Relaxed structures from a DFT study of BH2 adsorbed on Mo(110) precovered with 10.7 F per nm²

They can include metastable forms and reference structures, such as a clean host or a free molecule. Learned potentials proposed many of the starting structures, and made any amorphous part.

A slab (BF12H2Mo64), relaxed in rev-vdW-DF2 with the first 32 atoms held:
79
Lattice="10.9074 0 0 -3.6358 10.2836 0 0 0 22.5" pbc="T T F"
Mo 0 0 6
Mo 2.727 0 6
Mo 5.454 0 6
Mo 8.181 0 6
Mo -0.909 2.571 6
Mo 1.818 2.571 6
Mo 4.545 2.571 6
Mo 7.272 2.571 6
Mo -1.818 5.142 6
Mo 0.909 5.142 6
Mo 3.636 5.142 6
Mo 6.363 5.142 6
Mo -2.727 7.713 6
Mo 0 7.713 6
Mo 2.727 7.713 6
Mo 5.454 7.713 6
Mo 0.909 1.285 8.226
Mo 3.636 1.285 8.226
Mo 6.363 1.285 8.226
Mo 9.089 1.285 8.226
Mo 0 3.856 8.226
Mo 2.727 3.856 8.226
Mo 5.454 3.856 8.226
Mo 8.181 3.856 8.226
Mo -0.909 6.427 8.226
Mo 1.818 6.427 8.226
Mo 4.545 6.427 8.226
Mo 7.272 6.427 8.226
Mo -1.818 8.998 8.226
Mo 0.909 8.998 8.226
Mo 3.636 8.998 8.226
Mo 6.363 8.998 8.226
Mo 4.534 2.554 10.444
Mo 9.991 2.575 10.437
Mo 3.629 5.128 10.433
Mo 9.062 5.152 10.419
Mo -0.003 7.708 10.423
Mo 2.725 7.706 10.426
Mo 8.164 7.7 10.449
Mo 1.824 10.275 10.399
Mo 7.264 10.272 10.439
Mo 1.845 2.546 10.504
Mo 7.296 2.556 10.539
Mo 0.942 5.126 10.466
Mo 6.376 5.125 10.541
Mo -0.91 10.279 10.476
Mo 5.466 7.697 10.553
Mo 4.567 10.277 10.553
Mo -0.058 3.91 12.497
Mo 0.87 1.311 12.601
Mo 5.383 3.885 12.613
Mo 1.814 6.372 12.607
Mo -0.885 6.462 12.563
Mo 4.487 6.458 12.605
Mo -1.795 9.032 12.593
Mo 0.996 8.953 12.588
Mo 3.804 1.243 12.693
Mo 6.259 1.276 12.661
Mo 3.546 8.98 12.672
Mo 9.287 1.271 12.776
Mo 2.847 3.88 12.767
Mo 8.403 3.911 12.795
Mo 7.428 6.47 12.8
Mo 6.551 9.011 12.778
F 1.067 2.975 14.009
F 7.262 0.237 14.148
F 2.079 0.375 14.057
F 6.447 2.845 14.075
F 5.558 5.421 14.072
B 0.025 7.742 14.06
F 4.344 7.85 14.205
F 3.604 2.578 14.304
F 8.968 2.578 14.344
F 2.462 5.278 14.303
F 8.071 5.206 14.374
F 7.017 7.727 14.381
F 6.18 10.265 14.372
H 0.668 8.692 14.577
H -0.566 6.916 14.752

A slab (BF12H2Mo64), relaxed in rev-vdW-DF2 with the first 32 atoms held:
79
Lattice="10.9074 0 0 -3.6358 10.2836 0 0 0 22.5" pbc="T T F"
Mo 0 0 6
Mo 2.727 0 6
Mo 5.454 0 6
Mo 8.181 0 6
Mo -0.909 2.571 6
Mo 1.818 2.571 6
Mo 4.545 2.571 6
Mo 7.272 2.571 6
Mo -1.818 5.142 6
Mo 0.909 5.142 6
Mo 3.636 5.142 6
Mo 6.363 5.142 6
Mo -2.727 7.713 6
Mo 0 7.713 6
Mo 2.727 7.713 6
Mo 5.454 7.713 6
Mo 0.909 1.285 8.226
Mo 3.636 1.285 8.226
Mo 6.363 1.285 8.226
Mo 9.089 1.285 8.226
Mo 0 3.856 8.226
Mo 2.727 3.856 8.226
Mo 5.454 3.856 8.226
Mo 8.181 3.856 8.226
Mo -0.909 6.427 8.226
Mo 1.818 6.427 8.226
Mo 4.545 6.427 8.226
Mo 7.272 6.427 8.226
Mo -1.818 8.998 8.226
Mo 0.909 8.998 8.226
Mo 3.636 8.998 8.226
Mo 6.363 8.998 8.226
Mo 4.536 2.563 10.45
Mo 3.627 5.142 10.446
Mo 9.085 5.127 10.396
Mo 0.022 7.713 10.428
Mo 2.738 7.712 10.444
Mo 5.453 0.008 10.452
Mo -0.897 2.56 10.482
Mo 1.835 2.555 10.511
Mo 7.293 2.56 10.484
Mo 0.948 5.129 10.481
Mo 6.36 5.125 10.479
Mo -2.719 7.689 10.466
Mo 5.466 7.694 10.501
Mo -3.624 10.265 10.471
Mo -0.902 10.28 10.499
Mo 4.563 10.276 10.474
Mo 6.365 1.249 12.635
Mo -0.064 3.838 12.572
Mo 5.385 3.866 12.592
Mo 8.264 3.908 12.612
Mo -0.812 6.373 12.614
Mo 4.569 6.462 12.597
Mo 1.033 8.937 12.615
Mo 3.696 8.988 12.601
Mo 0.904 1.137 12.65
Mo 9.146 1.173 12.691
Mo 3.734 1.35 12.712
Mo 1.844 6.447 12.657
Mo 7.504 6.382 12.658
Mo -1.705 8.856 12.68
Mo 6.475 9.034 12.71
Mo 2.864 3.921 12.768
F 1.154 2.904 13.988
F 6.687 3.013 14.02
F 5.878 5.582 14.021
F 2.209 0.286 14.064
F 4.909 0.333 14.146
F 7.603 0.415 14.125
F 9.365 2.934 14.117
F 4.891 8.077 14.082
F 10.35 0.378 14.247
B 0 7.648 14.16
F 7.604 8.011 14.186
F 3.68 2.739 14.334
F 2.413 5.292 14.321
H -0.54 6.531 14.503
H 0.352 8.271 15.132

A slab (BF12H2Mo64), relaxed in rev-vdW-DF2 with the first 32 atoms held:
79
Lattice="10.9074 0 0 -3.6358 10.2836 0 0 0 22.5" pbc="T T F"
Mo 0 0 6
Mo 2.727 0 6
Mo 5.454 0 6
Mo 8.181 0 6
Mo -0.909 2.571 6
Mo 1.818 2.571 6
Mo 4.545 2.571 6
Mo 7.272 2.571 6
Mo -1.818 5.142 6
Mo 0.909 5.142 6
Mo 3.636 5.142 6
Mo 6.363 5.142 6
Mo -2.727 7.713 6
Mo 0 7.713 6
Mo 2.727 7.713 6
Mo 5.454 7.713 6
Mo 0.909 1.285 8.226
Mo 3.636 1.285 8.226
Mo 6.363 1.285 8.226
Mo 9.089 1.285 8.226
Mo 0 3.856 8.226
Mo 2.727 3.856 8.226
Mo 5.454 3.856 8.226
Mo 8.181 3.856 8.226
Mo -0.909 6.427 8.226
Mo 1.818 6.427 8.226
Mo 4.545 6.427 8.226
Mo 7.272 6.427 8.226
Mo -1.818 8.998 8.226
Mo 0.909 8.998 8.226
Mo 3.636 8.998 8.226
Mo 6.363 8.998 8.226
Mo 7.268 2.573 10.443
Mo 0.935 5.124 10.449
Mo 9.088 5.138 10.415
Mo -0.887 10.269 10.431
Mo 5.463 0 10.51
Mo -0.885 2.556 10.466
Mo 1.825 2.561 10.464
Mo 4.55 2.564 10.488
Mo 3.646 5.128 10.47
Mo 6.372 5.128 10.462
Mo -2.716 7.711 10.492
Mo 0.022 7.727 10.455
Mo 2.722 7.723 10.465
Mo 5.468 7.703 10.493
Mo -3.612 10.262 10.458
Mo 4.547 10.275 10.475
Mo 1.049 1.134 12.642
Mo 9.104 1.241 12.583
Mo 3.606 1.29 12.607
Mo 8.27 3.749 12.636
Mo -0.079 3.83 12.605
Mo -0.822 6.292 12.572
Mo 4.597 6.447 12.559
Mo 6.514 1.367 12.655
Mo 2.781 3.947 12.68
Mo 5.524 3.881 12.697
Mo 7.394 6.288 12.683
Mo 1.837 6.407 12.666
Mo 0.855 8.881 12.704
Mo 3.685 8.915 12.678
Mo -1.771 9.024 12.697
Mo 6.425 8.955 12.681
F 4.949 0.452 13.987
F 1.123 2.865 14.041
F 7.609 0.329 14.118
F 10.367 0.513 14.119
F 3.966 2.915 14.101
F 5.748 5.567 14.131
F 7.704 8.057 14.101
F 6.71 3.003 14.204
B -1.767 5.16 14.173
F 2.182 8.121 14.155
F 4.982 8.154 14.152
F 2.43 5.253 14.31
F -0.509 8.82 14.334
H -0.972 6.109 14.495
H 8.68 4.627 15.154

A slab (BF12H2Mo64), relaxed in rev-vdW-DF2 with the first 32 atoms held:
79
Lattice="10.9074 0 0 -3.6358 10.2836 0 0 0 22.5" pbc="T T F"
Mo 0 0 6
Mo 2.727 0 6
Mo 5.454 0 6
Mo 8.181 0 6
Mo -0.909 2.571 6
Mo 1.818 2.571 6
Mo 4.545 2.571 6
Mo 7.272 2.571 6
Mo -1.818 5.142 6
Mo 0.909 5.142 6
Mo 3.636 5.142 6
Mo 6.363 5.142 6
Mo -2.727 7.713 6
Mo 0 7.713 6
Mo 2.727 7.713 6
Mo 5.454 7.713 6
Mo 0.909 1.285 8.226
Mo 3.636 1.285 8.226
Mo 6.363 1.285 8.226
Mo 9.089 1.285 8.226
Mo 0 3.856 8.226
Mo 2.727 3.856 8.226
Mo 5.454 3.856 8.226
Mo 8.181 3.856 8.226
Mo -0.909 6.427 8.226
Mo 1.818 6.427 8.226
Mo 4.545 6.427 8.226
Mo 7.272 6.427 8.226
Mo -1.818 8.998 8.226
Mo 0.909 8.998 8.226
Mo 3.636 8.998 8.226
Mo 6.363 8.998 8.226
Mo 0.009 0.012 10.439
Mo 2.734 0.02 10.449
Mo 5.434 0.022 10.419
Mo 8.175 0.006 10.437
Mo -1.808 5.139 10.399
Mo 0.914 5.145 10.426
Mo 3.646 5.152 10.432
Mo 6.375 5.158 10.443
Mo 0.004 7.716 10.423
Mo 4.565 2.564 10.541
Mo 7.294 2.552 10.539
Mo -2.723 7.715 10.476
Mo 2.753 7.686 10.466
Mo 5.486 7.696 10.504
Mo -0.895 2.553 10.553
Mo 1.837 2.565 10.553
Mo 3.567 9.034 12.497
Mo 2.68 3.901 12.605
Mo 5.403 3.914 12.612
Mo -0.838 6.36 12.588
Mo 1.869 6.449 12.608
Mo -1.842 8.966 12.593
Mo 0.884 8.964 12.562
Mo 6.326 9.027 12.602
Mo -0.013 3.947 12.671
Mo 8.155 3.958 12.661
Mo 7.367 6.282 12.693
Mo 0.96 1.104 12.779
Mo 3.649 1.123 12.801
Mo 6.386 1.057 12.795
Mo 9.17 1.104 12.777
Mo 4.562 6.306 12.767
F 4.822 8.284 14.008
F 4.013 3.234 14.071
F 6.738 3.256 14.074
F 9.468 3.359 14.148
B -0.019 7.679 14.061
F 7.611 8.198 14.057
F 1.318 3.563 14.202
F 7.83 0.969 14.345
F 6.043 6.026 14.303
F 3.116 6.203 14.304
F 5.055 0.937 14.374
F -0.346 1.038 14.373
F 2.326 1.088 14.382
H -0.703 6.756 14.577
H 0.56 8.512 14.754

A slab (F12Mo64), relaxed in rev-vdW-DF2 with the first 32 atoms held:
76
Lattice="10.9074 0 0 -3.6358 10.2836 0 0 0 22.5" pbc="T T F"
Mo 0 0 6
Mo 2.727 0 6
Mo 5.454 0 6
Mo 8.181 0 6
Mo -0.909 2.571 6
Mo 1.818 2.571 6
Mo 4.545 2.571 6
Mo 7.272 2.571 6
Mo -1.818 5.142 6
Mo 0.909 5.142 6
Mo 3.636 5.142 6
Mo 6.363 5.142 6
Mo -2.727 7.713 6
Mo 0 7.713 6
Mo 2.727 7.713 6
Mo 5.454 7.713 6
Mo 0.909 1.285 8.226
Mo 3.636 1.285 8.226
Mo 6.363 1.285 8.226
Mo 9.089 1.285 8.226
Mo 0 3.856 8.226
Mo 2.727 3.856 8.226
Mo 5.454 3.856 8.226
Mo 8.181 3.856 8.226
Mo -0.909 6.427 8.226
Mo 1.818 6.427 8.226
Mo 4.545 6.427 8.226
Mo 7.272 6.427 8.226
Mo -1.818 8.998 8.226
Mo 0.909 8.998 8.226
Mo 3.636 8.998 8.226
Mo 6.363 8.998 8.226
Mo 4.538 2.545 10.445
Mo 9.987 2.582 10.427
Mo 3.636 5.128 10.436
Mo 9.07 5.158 10.413
Mo 0.002 7.704 10.423
Mo 2.727 7.695 10.421
Mo 8.164 7.712 10.44
Mo 1.815 10.265 10.413
Mo 7.255 10.277 10.435
Mo 2.712 -0.001 10.464
Mo 1.844 2.552 10.506
Mo 7.297 2.554 10.54
Mo 0.949 5.125 10.457
Mo 6.382 5.128 10.542
Mo 5.463 7.7 10.563
Mo 4.559 10.279 10.56
Mo -0.068 3.931 12.506
Mo -0.877 6.495 12.519
Mo 0.984 8.918 12.533
Mo 0.842 1.323 12.602
Mo 5.4 3.879 12.614
Mo 1.791 6.385 12.605
Mo 4.494 6.44 12.605
Mo -1.766 9.028 12.569
Mo 3.798 1.205 12.709
Mo 6.236 1.26 12.689
Mo 2.86 3.863 12.748
Mo 3.498 8.956 12.703
Mo 9.284 1.286 12.768
Mo 8.417 3.914 12.798
Mo 7.459 6.491 12.809
Mo 6.534 9.026 12.759
F 1.068 2.995 14.006
F 2.037 0.353 14.059
F 6.379 2.813 14.108
F 5.586 5.42 14.068
F 7.144 0.175 14.197
F 4.334 7.823 14.208
F 3.587 2.557 14.293
F 8.908 2.558 14.348
F 2.486 5.306 14.274
F 8.109 5.22 14.374
F 7.004 7.752 14.373
F 6.079 10.244 14.355
